Relaxed structures from a DFT study of Cl on S's site at the I2 stacking fault on (0001) in CdS (P63mc)

They can include metastable forms and reference structures, such as a clean host or a free molecule. Learned potentials proposed many of the starting structures, and made any amorphous part.

A guest at one site (Cd96ClS95, charge +1), relaxed in r2SCAN:
192
Lattice="12.4917 -7.2121 0 0 14.4242 0 -2.082 -1.202 27.0713" pbc="T T T"
Cd 10.382 -3.59 0.024
Cd 6.274 3.623 0.024
Cd 2.082 10.786 0.024
Cd 4.355 -0.11 0.065
Cd 2.082 3.826 0.064
Cd 12.302 7.103 0.064
S 6.243 -3.604 2.537
S 8.325 0.002 2.537
S 10.413 3.608 2.536
S 0 7.209 2.537
S 4.164 7.209 2.537
S 8.331 7.214 2.536
S 10.408 -3.605 2.555
S 0.003 0.002 2.555
S 4.162 0.002 2.555
S 2.083 3.604 2.555
S 6.248 3.608 2.555
S 2.082 10.816 2.555
Cd 10.396 -6.004 3.405
Cd 4.167 -2.419 3.405
Cd 8.321 -2.399 3.392
Cd 2.082 1.202 3.403
Cd 6.26 1.208 3.405
Cd 10.41 1.203 3.386
Cd -0.011 4.818 3.405
Cd 4.176 4.818 3.405
Cd 8.336 4.813 3.392
Cd 2.082 8.406 3.392
Cd 6.246 8.415 3.386
Cd -0.002 12.006 3.405
S 10.411 -6.01 5.938
S 4.164 -2.403 5.938
S 8.326 -2.403 5.93
S 2.082 1.202 5.932
S 6.245 1.202 5.938
S 10.41 1.203 5.925
S 0.001 4.808 5.937
S 4.163 4.808 5.938
S 8.33 4.81 5.93
S 2.082 8.413 5.93
S 6.246 8.415 5.925
S 0 12.022 5.938
Cd 6.248 -3.608 6.776
Cd 10.407 -3.604 6.777
Cd -0.001 0 6.783
Cd 4.165 0 6.783
Cd 8.332 0 6.775
Cd 2.082 3.607 6.783
Cd 6.25 3.609 6.776
Cd 10.408 3.604 6.776
Cd -0.001 7.215 6.776
Cd 4.166 7.216 6.775
Cd 8.325 7.212 6.776
Cd 2.082 10.815 6.777
S 6.244 -3.605 9.317
S 10.409 -3.606 9.318
S 0.001 0.001 9.322
S 4.163 0.002 9.321
S 8.329 0.001 9.316
S 2.082 3.605 9.321
S 6.249 3.608 9.317
S 10.411 3.606 9.317
S 0 7.211 9.317
S 4.164 7.213 9.316
S 8.328 7.213 9.317
S 2.081 10.818 9.318
Cd 10.409 -6.009 10.155
Cd 4.162 -2.404 10.154
Cd 8.327 -2.403 10.151
Cd 2.082 1.202 10.16
Cd 6.247 1.204 10.15
Cd 10.41 1.202 10.151
Cd -0.001 4.807 10.154
Cd 4.166 4.809 10.151
Cd 8.33 4.81 10.154
Cd 2.082 8.413 10.151
Cd 6.246 8.415 10.151
Cd 0 12.02 10.155
S 10.41 -6.01 12.702
S 4.16 -2.402 12.701
S 8.326 -2.404 12.697
S 2.081 1.202 12.706
S 6.246 1.204 12.697
S 10.411 1.202 12.698
S 0 4.804 12.701
S 4.165 4.808 12.697
S 8.332 4.811 12.701
S 2.081 8.413 12.697
S 6.245 8.416 12.698
S 0 12.021 12.702
Cd 8.327 -4.807 13.53
Cd 2.079 -1.201 13.539
Cd 6.245 -1.2 13.527
Cd 10.409 -1.203 13.527
Cd -0.001 2.402 13.539
Cd 4.165 2.405 13.53
Cd 8.329 2.405 13.527
Cd 2.082 6.009 13.527
Cd 6.247 6.011 13.527
Cd 10.412 6.012 13.539
Cd 0 9.616 13.53
Cd 4.162 9.617 13.527
S 8.328 -4.808 16.082
S 2.077 -1.199 16.093
S 6.245 -1.2 16.079
S 10.409 -1.203 16.079
S -0.001 2.399 16.093
S 4.164 2.404 16.082
S 8.329 2.405 16.079
S 2.082 6.009 16.079
S 6.247 6.012 16.079
S 10.414 6.013 16.093
S 0 9.617 16.082
S 4.162 9.617 16.079
Cd 6.244 -3.605 16.902
Cd 10.408 -3.605 16.908
Cd 0 0 16.935
Cd 4.165 0.001 16.908
Cd 8.328 0 16.903
Cd 2.082 3.607 16.908
Cd 6.247 3.607 16.902
Cd 10.409 3.605 16.908
Cd 0 7.211 16.902
Cd 4.164 7.212 16.904
Cd 8.326 7.213 16.908
Cd 2.082 10.817 16.908
S 6.243 -3.604 19.457
S 10.407 -3.603 19.466
S 0 0 19.502
S 4.167 0.002 19.466
S 8.328 0 19.458
S 2.085 3.609 19.466
S 6.249 3.608 19.457
S 10.409 3.603 19.465
S 0 7.209 19.457
S 4.164 7.213 19.458
S 8.325 7.214 19.465
S 2.082 10.815 19.466
Cd 8.322 -4.804 20.276
Cd 2.098 -1.211 20.279
Cd 6.25 -1.203 20.28
Cd 10.409 -1.197 20.28
Cd 0 2.423 20.279
Cd 4.17 2.408 20.276
Cd 8.324 2.401 20.28
Cd 2.083 6.015 20.28
Cd 6.242 6.009 20.28
Cd 10.394 6.001 20.279
Cd 0 9.609 20.276
Cd 4.168 9.613 20.28
S 8.319 -4.802 22.835
S 6.25 -1.205 22.837
S 10.411 -1.197 22.837
S 4.173 2.41 22.835
S 8.324 2.403 22.837
S 2.082 6.015 22.837
S 6.243 6.008 22.837
S 0 9.606 22.835
S 4.169 9.615 22.837
S 2.105 -1.215 22.859
S 0 2.431 22.859
S 10.387 5.997 22.858
Cd 0 0.001 23.417
Cd 6.241 -3.602 23.674
Cd 10.385 -3.592 23.655
Cd 4.189 0.015 23.656
Cd 8.328 0.001 23.661
Cd 2.108 3.62 23.655
Cd 6.252 3.61 23.673
Cd 10.411 3.578 23.655
Cd 0 7.206 23.674
Cd 4.164 7.213 23.661
Cd 8.304 7.228 23.655
Cd 2.082 10.79 23.655
S 6.233 -3.598 26.226
S 10.385 -3.612 26.213
Cl 0.001 0 26.229
S 4.172 0.026 26.213
S 8.328 0 26.214
S 2.108 3.6 26.213
S 6.259 3.614 26.226
S 10.429 3.588 26.213
S 0.001 7.198 26.226
S 4.164 7.212 26.214
S 8.321 7.238 26.213
S 2.064 10.8 26.213
Cd 6.257 -1.196 27.066
Cd 10.4 -1.195 27.066
Cd 8.328 2.392 27.066
Cd 2.093 6.017 27.066
Cd 6.236 6.016 27.066
Cd 4.165 9.604 27.066
